Relaxed point defects in ZrUC2 (Fd-3m)

Each is one defect in a periodic cell, named by the atoms that it adds and removes. Nearby atoms may have rearranged, and its site needn't be the most stable one. Unless it was free, the lattice is the bulk crystal's, which may come from another functional.

One C vacancy (C31U16Zr16, net moment 1.4 μB), relaxed in r2SCAN:
63
Lattice="0 -9.6958 0.0016 0 -0.0016 9.6958 -9.6967 0 0" pbc="T T T"
C -7.299 -9.694 0.017
Zr -7.272 -7.265 0.003
C 0.001 -7.273 0.006
U -0.005 -4.853 0.005
C -7.274 -4.848 0
Zr -4.849 -4.838 0.005
C -2.424 -4.846 0.006
C -9.694 -2.428 0.004
U -7.283 -2.436 0.013
C -4.846 -2.443 0.02
Zr -2.421 -2.424 0
Zr -9.688 -0.001 0.008
C 0 -9.692 2.427
C -7.272 -7.277 2.422
U -4.847 -7.272 2.408
C -2.421 -7.269 2.43
Zr -0.004 -7.272 2.43
U -7.275 -4.853 2.43
Zr -2.423 -4.853 2.43
C -0.007 -4.856 2.433
C -4.843 -4.848 2.424
C -7.274 -2.424 2.424
Zr -4.849 -2.429 2.415
C -2.424 -2.429 2.423
U -0.005 -2.428 2.43
Zr -7.277 -0.002 2.415
C -4.861 -0.014 2.401
U -2.423 -0.001 2.408
Zr -4.864 -0.021 4.739
C -0.002 -7.27 4.847
C -2.421 -4.854 4.845
Zr -0.004 -4.854 4.848
U -4.847 -4.832 4.849
Zr -7.272 -2.427 4.841
C -4.864 -2.407 4.837
C 0.001 -2.43 4.85
U -9.681 -0.001 4.847
U -7.263 -7.281 4.857
C -4.855 -7.28 4.856
Zr -2.429 -7.278 4.855
C -7.272 -4.845 4.853
U -2.433 -2.417 4.858
C -7.252 -0.014 4.853
C -2.426 -0.005 4.854
U -9.681 -7.272 7.273
C -7.252 -7.278 7.286
C -2.426 -7.279 7.277
Zr -4.864 -7.164 7.293
C 0 -4.851 7.268
Zr -7.277 -4.84 7.274
C -4.861 -4.826 7.287
U -2.423 -4.834 7.273
Zr -9.688 -2.433 7.273
C -7.299 -2.44 7.271
U -4.876 -2.387 7.296
C -2.418 -2.409 7.287
C -9.656 -0.02 7.29
U -7.236 -0.036 7.306
Zr -2.321 -0.024 7.294
C -4.864 -7.262 9.679
U -2.433 -7.283 9.689
U -4.876 -0.025 9.658
C -2.418 -0.016 9.68
